Relaxed structures from a DFT study of one added water molecule (whole or as two hydroxyls) in amorphous In-Ga-Zn oxide (In:Ga:Zn = 2:1:1)

They can include metastable forms and reference structures, such as a clean host or a free molecule. Learned potentials proposed many of the starting structures, and made any amorphous part.

A periodic cell (Ga18H2In36O100Zn18), relaxed in r2SCAN:
174
Lattice="13.1901 0 0 0 13.1901 0 0 0 13.1901" pbc="T T T"
O 1.978 1.404 0.117
O 6.498 4.106 0.132
O 13.016 12.921 0.068
In 7.038 2.077 0.229
O 11.042 1.812 0.323
O 1.294 10.286 0.277
O 4.407 6.512 0.36
O 10.008 11.454 0.461
O 2.871 4.309 0.629
Ga 9.296 4.878 0.552
In 5.731 11.584 0.633
O 11.104 4.946 0.728
In 9.833 9.48 0.666
Zn 4.765 4.488 0.9
Zn 7.157 7.295 1.029
O 11.879 8.773 0.999
O 4.794 2.291 1.051
O 0.129 3.228 1.249
O 8.693 3.203 1.246
O 4.215 10.185 1.193
Ga 1.946 2.909 1.252
O 1.942 7.281 1.392
Zn 12.422 1.519 1.665
In 3.89 8.192 1.658
In 0.575 11.766 1.685
O 8.26 5.805 1.876
Zn 9.848 1.828 1.966
O 8.542 8.503 1.956
O 7.105 1.08 2.142
O 4.455 12.817 2.054
O 7.157 11.323 2.158
Ga 5.257 1.222 2.46
O 5.864 7.903 2.507
In 11.978 4.564 2.586
O 9.784 0.07 2.751
In 7.466 4.03 2.785
Zn 6.971 9.524 2.842
O 12.227 10.882 2.838
O 13.165 0.291 2.895
O 2.507 2.411 2.912
O 5.503 4.639 2.884
Ga 12.074 9.066 2.871
Ga 8.026 12.789 2.86
O 11.235 2.683 3.072
O 1.979 11.18 3.05
In 1.682 6.73 3.423
In 9.137 7.006 3.436
Ga 3.592 11.935 3.417
O 0.564 4.942 3.589
O 3.129 8.276 3.626
O 10.809 5.841 3.767
O 0.006 7.969 3.777
In 11.439 12.584 3.933
Zn 1.382 1.22 3.95
In 5.316 6.496 3.973
O 10.54 8.587 3.974
O 5.167 1.977 4.08
In 3.793 3.589 4.051
O 8.332 2.985 4.304
O 3.384 5.601 4.296
O 4.674 10.722 4.293
O 7.463 9.781 4.697
O 7.577 12.969 4.673
O 2.723 13.103 4.701
Zn 10.241 2.723 4.77
O 7.462 6.569 4.771
Zn 1.337 11.523 4.879
Ga 3.705 9.262 5.063
Zn 9.383 9.718 5.072
In 11.866 7.129 5.202
In 6.814 1.918 5.318
O 10.31 11.338 5.292
O 10.698 0.895 5.442
O 0.649 2.107 5.474
In 0.3 4.11 5.521
O 4.951 7.868 5.544
In 6.247 11.428 5.555
O 12.923 12.257 5.583
O 2.367 10.214 5.944
O 3.243 2.909 5.998
O 11.474 3.656 5.984
O 6.026 3.855 6.109
O 0.214 6.048 6.212
H 2.16 6.699 6.229
In 6.975 8.389 6.236
O 5.291 0.044 6.276
In 9.163 12.918 6.256
Zn 12.401 1.178 6.35
Zn 7.422 5.263 6.405
In 3.344 0.827 6.517
O 10.422 6.49 6.611
O 2.416 7.442 6.798
O 12.107 8.757 6.77
In 11.857 10.871 6.775
O 7.829 1.328 7.042
O 8.893 9.082 6.951
O 5.585 9.942 6.963
Ga 4.518 3.607 7.143
O 8.809 4.142 7.095
Ga 10.54 4.746 7.113
O 7.638 11.781 7.248
In 4.387 6.985 7.41
O 6.589 6.755 7.526
Zn 0.516 7.51 7.594
Zn 10.343 7.985 7.773
In 1.927 10.611 7.898
O 10.375 11.997 7.922
O 2.488 12.8 8.024
In 6.33 0.109 8.066
O 4.649 2.025 8.126
O 4.024 5.067 8.102
O 12.782 1.362 8.211
O 13.166 11.315 8.398
In 8.261 2.716 8.555
In 8.725 10.467 8.578
O 11.266 4.508 8.838
H 12.707 5.579 8.896
Zn 0.647 13.169 8.873
O 9.983 1.655 9.001
O 0.995 8.905 8.959
In 5.259 10.047 9.008
O 4.303 8.163 9.078
O 0.172 6.259 9.171
Zn 7.196 7.26 9.338
O 10.649 9.346 9.278
Ga 10.097 13.071 9.403
In 11.859 2.582 9.546
O 9.138 7.049 9.468
O 7.187 9.303 9.596
O 3.187 10.503 9.559
O 5.491 12.107 9.59
O 6.78 1.403 9.717
Zn 12.586 9.905 9.67
O 8.058 4.256 9.841
Ga 5.066 2.198 9.924
Zn 4.217 5.319 9.998
O 8.66 12.076 9.963
In 3.349 12.5 10.175
In 2.545 8.395 10.261
In 9.868 5.204 10.368
O 5.896 6.482 10.633
Ga 10.127 8.158 10.628
O 5.128 3.794 10.724
O 1.295 12.884 10.664
O 3.839 1.224 10.822
O 11.031 0.22 10.984
Ga 13.034 6.538 10.971
O 3.169 6.483 11.086
O 11.241 6.769 11.125
In 7.125 12.847 11.14
O 13.14 2.282 11.261
O 10.659 3.336 11.264
In 6.87 4.802 11.427
Zn 7.385 9.381 11.61
O 12.217 10.115 11.572
O 0.83 7.914 11.748
Ga 10.14 1.641 11.941
Ga 0.767 0.809 11.997
Ga 4.899 7.42 11.979
O 3.674 8.944 11.95
O 9.228 8.891 11.987
O 8.394 1.242 12.057
O 0.437 5.207 12.06
O 8.735 5.541 12.17
O 6.808 11.076 12.169
In 11.439 11.894 12.349
O 3.636 12.018 12.326
In 12.309 3.692 12.643
O 6.415 8.176 12.742
O 5.959 0.353 12.776
Ga 13.17 9.13 12.85
In 3.929 0.902 12.884
In 2.195 6.052 12.932
Ga 3.073 10.398 12.934

A periodic cell (Ga18H2In36O100Zn18), relaxed in HSE06:
174
Lattice="13.1901 0 0 0 13.1901 0 0 0 13.1901" pbc="T T T"
O 1.995 1.416 0.106
O 6.484 4.072 0.082
O 13.046 12.902 0.054
In 7.035 2.066 0.229
O 11.032 1.781 0.347
O 4.409 6.517 0.348
O 1.306 10.284 0.288
O 10.013 11.427 0.449
O 2.876 4.301 0.615
Ga 9.277 4.862 0.55
In 9.849 9.463 0.649
O 11.085 4.931 0.727
In 5.754 11.583 0.651
Zn 4.773 4.477 0.892
Zn 7.156 7.302 1.024
O 11.882 8.77 0.991
O 4.797 2.268 1.054
O 4.246 10.166 1.156
Ga 1.949 2.909 1.251
O 0.132 3.239 1.252
O 8.668 3.202 1.261
O 1.97 7.272 1.383
In 3.903 8.191 1.648
Zn 12.411 1.558 1.714
In 0.578 11.775 1.688
O 8.263 5.797 1.881
O 8.561 8.492 1.944
Zn 9.835 1.817 1.971
O 7.127 1.056 2.126
O 4.486 12.805 2.075
O 7.174 11.317 2.164
Ga 5.29 1.21 2.455
O 5.864 7.897 2.507
In 11.959 4.594 2.576
O 9.803 0.065 2.787
In 7.468 4.039 2.799
Zn 7 9.514 2.842
O 12.225 10.884 2.804
O 13.164 0.295 2.9
O 2.486 2.429 2.923
O 5.518 4.643 2.88
Ga 12.072 9.074 2.862
Ga 8.046 12.778 2.872
O 2.006 11.202 3.023
O 11.212 2.725 3.07
In 1.685 6.752 3.402
In 9.137 7.005 3.43
Ga 3.601 11.96 3.439
O 0.534 4.994 3.564
O 3.142 8.278 3.615
O 10.805 5.854 3.776
O 0.003 7.978 3.768
Zn 1.374 1.22 3.986
In 3.799 3.577 4.041
In 5.311 6.496 3.963
O 10.537 8.587 3.969
In 11.469 12.57 3.964
O 5.199 1.991 4.06
O 8.307 2.989 4.312
O 3.388 5.59 4.251
O 4.676 10.739 4.312
O 7.465 9.769 4.702
O 7.578 12.963 4.677
O 2.725 13.104 4.719
Zn 10.212 2.726 4.757
O 7.463 6.568 4.76
Zn 1.358 11.45 4.858
Ga 3.725 9.262 5.051
Zn 9.387 9.718 5.086
In 11.865 7.155 5.202
In 6.808 1.913 5.335
O 10.297 11.347 5.304
O 10.695 0.904 5.455
O 0.618 2.176 5.459
In 0.292 4.163 5.479
O 4.944 7.855 5.543
O 12.931 12.124 5.52
In 6.262 11.423 5.558
O 3.271 2.88 5.977
O 11.482 3.612 6.028
O 2.394 10.184 5.963
O 6.034 3.834 6.135
O 0.205 6.063 6.197
In 6.97 8.383 6.23
O 5.316 0.041 6.289
H 2.138 6.668 6.26
In 9.169 12.915 6.254
Zn 12.272 1.501 6.412
Zn 7.415 5.254 6.414
In 3.375 0.811 6.524
O 10.461 6.473 6.625
O 2.409 7.404 6.822
O 12.09 8.765 6.773
In 11.856 10.877 6.778
O 7.839 1.321 7.043
O 8.88 9.073 6.959
O 5.609 9.936 6.958
Ga 4.51 3.6 7.142
O 8.816 4.141 7.108
Ga 10.545 4.738 7.14
O 7.651 11.776 7.239
In 4.382 6.988 7.411
O 6.581 6.763 7.516
Zn 0.513 7.508 7.611
Zn 10.338 7.984 7.768
In 1.922 10.618 7.897
O 10.371 11.993 7.936
O 2.493 12.799 8.008
In 6.359 0.085 8.072
O 4.626 2.022 8.122
O 4.021 5.07 8.082
O 12.795 1.432 8.236
O 13.172 11.321 8.389
In 8.275 2.702 8.554
In 8.721 10.466 8.574
Zn 0.653 0.003 8.825
O 11.257 4.496 8.865
H 12.687 5.579 8.919
O 9.993 1.652 9.009
O 1.002 8.915 8.964
In 5.256 10.049 8.991
O 4.299 8.172 9.065
O 0.152 6.256 9.185
Zn 7.182 7.271 9.334
O 10.636 9.337 9.288
Ga 10.08 13.068 9.413
O 9.124 7.03 9.478
O 3.194 10.513 9.536
In 11.853 2.587 9.595
O 7.18 9.314 9.593
O 5.488 12.1 9.577
O 6.777 1.392 9.701
Zn 12.58 9.919 9.672
Ga 5.065 2.184 9.907
O 8.075 4.221 9.852
O 8.624 12.089 9.937
Zn 4.194 5.311 9.988
In 3.342 12.498 10.17
In 2.548 8.397 10.252
In 9.858 5.195 10.383
O 5.885 6.472 10.628
Ga 10.111 8.141 10.624
O 1.304 12.935 10.63
O 5.13 3.79 10.676
O 3.869 1.203 10.826
O 10.999 0.208 11.003
Ga 13.026 6.544 10.986
O 3.152 6.484 11.079
O 11.23 6.76 11.119
In 7.115 12.846 11.145
O 13.126 2.284 11.294
O 10.658 3.33 11.297
In 6.858 4.79 11.398
Zn 7.385 9.394 11.614
O 12.231 10.149 11.579
O 0.814 7.928 11.738
O 3.669 8.944 11.93
Ga 0.78 0.811 11.998
Ga 10.133 1.634 11.965
Ga 4.898 7.42 11.969
O 9.228 8.881 11.986
O 8.385 1.243 12.059
O 0.428 5.221 12.082
O 8.717 5.516 12.169
O 6.809 11.089 12.18
O 3.607 12.024 12.316
In 11.447 11.907 12.372
In 12.313 3.697 12.658
O 6.419 8.163 12.722
O 5.958 0.342 12.785
Ga 13.176 9.15 12.844
In 3.935 0.892 12.879
In 2.206 6.043 12.93
Ga 3.08 10.397 12.926

A periodic cell (Ga18H2In36O100Zn18), relaxed in r2SCAN:
174
Lattice="13.1901 0 0 0 13.1901 0 0 0 13.1901" pbc="T T T"
O 12.945 12.899 0.019
O 1.92 1.361 0.086
O 6.451 4.093 0.073
In 7.032 2.095 0.162
O 4.357 6.498 0.215
O 11.036 1.851 0.308
O 2.813 4.269 0.328
O 1.242 10.326 0.3
O 9.958 11.47 0.373
Ga 9.296 4.914 0.501
In 5.677 11.572 0.565
O 11.116 5.003 0.666
In 9.765 9.511 0.668
Zn 4.692 4.51 0.774
O 4.7 2.316 0.995
Zn 7.103 7.345 0.971
Ga 1.935 2.933 1.142
O 11.783 8.836 1.093
O 4.168 10.167 1.101
O 8.678 3.244 1.196
O 0.122 3.329 1.161
O 1.993 7.14 1.452
In 3.892 8.152 1.543
Zn 12.402 1.631 1.669
In 0.541 11.84 1.656
O 8.236 5.851 1.811
Zn 9.818 1.864 1.935
O 8.481 8.541 1.955
O 4.438 12.852 1.976
O 7.085 1.11 2.07
O 7.124 11.348 2.094
Ga 5.242 1.26 2.381
O 5.826 7.914 2.488
In 11.966 4.628 2.551
O 9.756 0.098 2.712
In 7.413 4.076 2.703
O 2.436 2.518 2.846
O 5.446 4.69 2.808
Zn 6.908 9.561 2.813
Ga 7.992 12.814 2.805
O 13.134 0.368 2.881
Ga 12.028 9.122 2.941
O 12.255 10.936 2.898
O 11.213 2.745 3.027
O 1.978 11.284 2.985
In 9.084 7.041 3.413
Ga 3.576 12.043 3.38
In 1.679 6.753 3.474
O 3.162 8.285 3.533
O 0.493 5.003 3.654
O 10.771 5.889 3.724
O 13.181 8.008 3.808
Zn 1.357 1.328 3.932
In 11.407 12.633 3.917
O 5.153 1.998 4.014
In 3.792 3.625 3.979
In 5.251 6.544 3.978
O 10.5 8.613 4.002
O 8.304 3.03 4.229
O 4.702 10.814 4.196
O 3.364 5.622 4.305
O 7.563 12.998 4.624
O 2.708 0.006 4.663
Zn 10.227 2.784 4.735
O 7.409 9.808 4.676
O 7.391 6.628 4.75
Zn 1.275 11.63 4.775
Ga 3.725 9.353 4.882
Zn 9.334 9.753 5.071
In 11.851 7.114 5.197
In 6.793 1.978 5.273
O 10.317 11.351 5.281
O 10.685 0.942 5.408
O 0.634 2.135 5.513
In 6.239 11.478 5.519
In 0.327 4.158 5.578
O 4.798 7.923 5.587
O 12.907 12.293 5.625
O 2.327 10.247 5.686
O 3.197 2.967 5.914
O 11.477 3.717 5.937
O 5.981 3.894 6.074
In 6.907 8.429 6.221
In 9.168 12.942 6.214
O 5.267 0.078 6.265
Zn 12.408 1.138 6.345
O 0.266 6.12 6.281
Zn 7.364 5.309 6.405
In 3.324 0.895 6.507
O 10.404 6.49 6.583
O 12.125 8.731 6.784
In 11.89 10.831 6.764
O 8.855 9.09 6.92
O 7.81 1.34 6.983
O 8.774 4.163 7.029
O 5.542 10.019 6.963
Ga 4.431 3.726 7.072
Ga 10.519 4.747 7.101
O 7.659 11.793 7.196
O 6.524 6.804 7.488
In 4.286 7.176 7.514
Zn 0.525 7.593 7.51
In 2.144 10.514 7.672
Zn 10.222 7.931 7.785
O 2.36 8.251 7.772
O 10.438 11.968 7.911
O 2.473 12.74 7.945
In 6.347 0.09 8.027
O 3.891 5.21 7.984
O 4.528 2.13 8.063
O 12.677 1.135 8.241
O 0.154 10.926 8.386
In 8.248 2.72 8.488
In 8.756 10.488 8.549
O 11.234 4.468 8.802
Zn 0.597 12.925 8.805
O 9.978 1.667 8.919
In 5.32 10.105 9.039
Zn 7.107 7.299 9.316
O 4.621 8.185 9.298
O 10.563 9.32 9.281
Ga 10.121 13.099 9.346
O 9.074 7.02 9.407
In 11.873 2.564 9.482
O 0.376 7.896 9.542
O 3.098 10.442 9.505
O 7.258 9.362 9.591
O 5.418 12.143 9.556
O 6.72 1.403 9.654
Zn 12.515 9.665 9.675
Ga 5.008 2.183 9.849
O 8.036 4.21 9.805
O 2.028 3.791 9.936
Zn 3.728 4.984 9.936
O 8.625 12.159 9.859
In 2.563 8.326 10.01
In 3.272 12.468 10.126
H 2.17 2.894 10.276
In 9.844 5.161 10.306
O 5.081 3.8 10.607
H 1.377 4.211 10.571
Ga 10.011 8.112 10.615
O 1.227 12.829 10.627
O 3.716 1.249 10.739
O 6.005 6.52 10.697
O 3.095 6.474 10.948
Ga 13 6.754 10.939
O 11.02 0.206 10.954
O 11.2 6.749 11.005
In 7.132 12.882 11.107
O 13.141 2.266 11.224
O 10.661 3.305 11.212
In 6.815 4.783 11.356
O 0.437 5.139 11.583
Zn 7.334 9.376 11.608
O 12.208 10.019 11.586
Ga 4.849 7.434 11.832
Ga 10.154 1.631 11.927
O 3.481 8.887 11.874
Ga 0.7 0.762 11.962
O 8.397 1.248 12.016
O 9.157 8.813 12.02
O 8.723 5.509 12.103
O 6.792 11.111 12.109
O 0.725 7.721 12.213
In 11.421 11.831 12.27
O 3.599 12.001 12.258
In 12.299 3.758 12.543
O 5.915 0.393 12.702
In 3.882 0.902 12.816
In 2.128 6.118 12.841
O 6.255 8.303 12.775
Ga 2.998 10.373 12.862
Ga 13.111 9.134 12.981

A periodic cell (Ga18H2In36O100Zn18), relaxed in HSE06:
174
Lattice="13.1901 0 0 0 13.1901 0 0 0 13.1901" pbc="T T T"
O 12.981 12.879 0.014
O 1.941 1.385 0.063
In 7.032 2.092 0.16
O 4.36 6.517 0.222
O 11.021 1.808 0.319
O 2.814 4.29 0.342
O 1.255 10.322 0.318
O 9.994 11.432 0.395
Ga 9.276 4.9 0.498
In 5.686 11.574 0.578
O 11.098 4.975 0.664
In 9.786 9.482 0.66
Zn 4.704 4.508 0.766
O 4.699 2.3 0.997
Zn 7.096 7.349 0.977
Ga 1.938 2.942 1.133
O 11.791 8.838 1.105
O 4.187 10.153 1.076
O 8.646 3.244 1.21
O 0.122 3.329 1.151
O 2.013 7.142 1.452
In 3.891 8.159 1.558
Zn 12.393 1.654 1.694
In 0.544 11.84 1.669
O 8.237 5.839 1.82
Zn 9.805 1.855 1.93
O 8.496 8.528 1.948
O 4.462 12.845 2
O 7.101 1.092 2.053
O 7.125 11.345 2.1
Ga 5.266 1.254 2.374
In 11.947 4.644 2.545
O 5.819 7.914 2.495
O 9.76 0.09 2.735
In 7.432 4.078 2.74
O 2.431 2.536 2.84
O 5.476 4.685 2.807
Zn 6.934 9.555 2.815
Ga 7.998 12.805 2.809
O 13.129 0.369 2.887
O 12.273 10.933 2.911
O 11.193 2.769 3.016
Ga 12.03 9.122 2.952
O 1.987 11.322 2.991
In 9.086 7.041 3.407
Ga 3.583 12.064 3.403
In 1.677 6.756 3.456
O 3.143 8.298 3.534
O 0.465 5.029 3.644
O 10.771 5.91 3.718
O 13.176 8.001 3.812
Zn 1.366 1.344 3.944
In 11.416 12.623 3.923
O 5.188 2.01 3.998
In 3.803 3.616 3.963
In 5.259 6.539 3.969
O 10.495 8.613 4.002
O 8.295 3.017 4.248
O 4.693 10.828 4.222
O 3.379 5.617 4.251
O 7.565 12.985 4.625
O 2.719 0.021 4.685
Zn 10.23 2.767 4.736
O 7.39 6.625 4.737
O 7.415 9.8 4.681
Zn 1.289 11.635 4.79
Ga 3.718 9.357 4.88
Zn 9.342 9.752 5.09
In 11.849 7.125 5.202
In 6.789 1.974 5.296
O 10.329 11.35 5.292
O 10.693 0.928 5.412
O 0.606 2.18 5.492
In 6.248 11.475 5.518
In 0.281 4.183 5.557
O 4.79 7.919 5.576
O 12.908 12.287 5.632
O 2.338 10.254 5.708
O 3.222 2.941 5.881
O 11.453 3.73 5.938
O 5.982 3.876 6.099
In 6.902 8.429 6.212
In 9.175 12.934 6.199
O 5.302 0.079 6.292
Zn 12.42 1.147 6.348
O 0.246 6.122 6.284
Zn 7.349 5.304 6.418
In 3.364 0.885 6.523
O 10.426 6.491 6.596
O 12.126 8.751 6.782
In 11.894 10.841 6.779
O 8.841 9.084 6.929
O 7.83 1.33 6.983
O 5.569 10.016 6.955
Ga 4.41 3.726 7.06
O 8.766 4.172 7.054
Ga 10.508 4.751 7.113
O 7.683 11.781 7.175
O 6.516 6.816 7.474
In 4.278 7.181 7.494
Zn 0.519 7.596 7.517
In 2.133 10.519 7.684
Zn 10.204 7.927 7.792
O 2.354 8.255 7.777
O 3.865 5.224 7.943
O 10.434 11.957 7.926
O 2.485 12.738 7.942
In 6.4 0.053 8.039
O 4.475 2.142 8.056
O 12.688 1.156 8.246
O 0.155 10.93 8.392
In 8.263 2.709 8.486
In 8.753 10.484 8.546
O 11.212 4.447 8.813
Zn 0.619 12.947 8.802
O 9.978 1.656 8.945
In 5.324 10.101 9.016
Zn 7.092 7.315 9.31
O 4.625 8.187 9.262
O 10.551 9.313 9.293
O 9.061 7.005 9.415
Ga 10.102 13.087 9.355
In 11.864 2.559 9.489
O 3.113 10.443 9.49
O 5.425 12.126 9.543
O 6.708 1.399 9.631
O 0.39 7.899 9.568
O 7.255 9.375 9.592
Zn 12.511 9.664 9.688
Ga 5.001 2.181 9.821
O 8.052 4.174 9.819
O 8.573 12.18 9.817
O 1.962 3.837 9.911
Zn 3.691 4.989 9.902
In 2.585 8.321 9.993
In 3.289 12.46 10.126
H 2.074 2.933 10.226
In 9.837 5.147 10.318
O 5.076 3.82 10.522
H 1.332 4.265 10.562
Ga 9.997 8.094 10.613
O 1.258 12.855 10.618
O 3.758 1.226 10.741
O 6.003 6.534 10.704
O 3.086 6.478 10.946
O 10.983 0.169 10.972
O 11.198 6.74 10.984
Ga 12.998 6.757 10.955
In 7.125 12.889 11.117
O 13.12 2.25 11.228
O 10.667 3.295 11.23
In 6.799 4.782 11.314
O 0.428 5.137 11.589
Zn 7.342 9.397 11.617
O 12.229 10.036 11.604
Ga 4.856 7.443 11.846
Ga 10.15 1.62 11.931
O 3.478 8.89 11.853
Ga 0.717 0.763 11.963
O 8.39 1.249 12.015
O 9.166 8.81 12.019
O 8.711 5.488 12.1
O 6.808 11.133 12.131
O 0.697 7.697 12.255
In 11.438 11.834 12.299
O 3.594 12.002 12.257
In 12.302 3.753 12.542
O 5.917 0.389 12.713
In 3.892 0.899 12.808
In 2.139 6.129 12.842
O 6.264 8.306 12.77
Ga 3.004 10.371 12.855
Ga 13.121 9.14 12.994
O 6.426 4.057 13.187
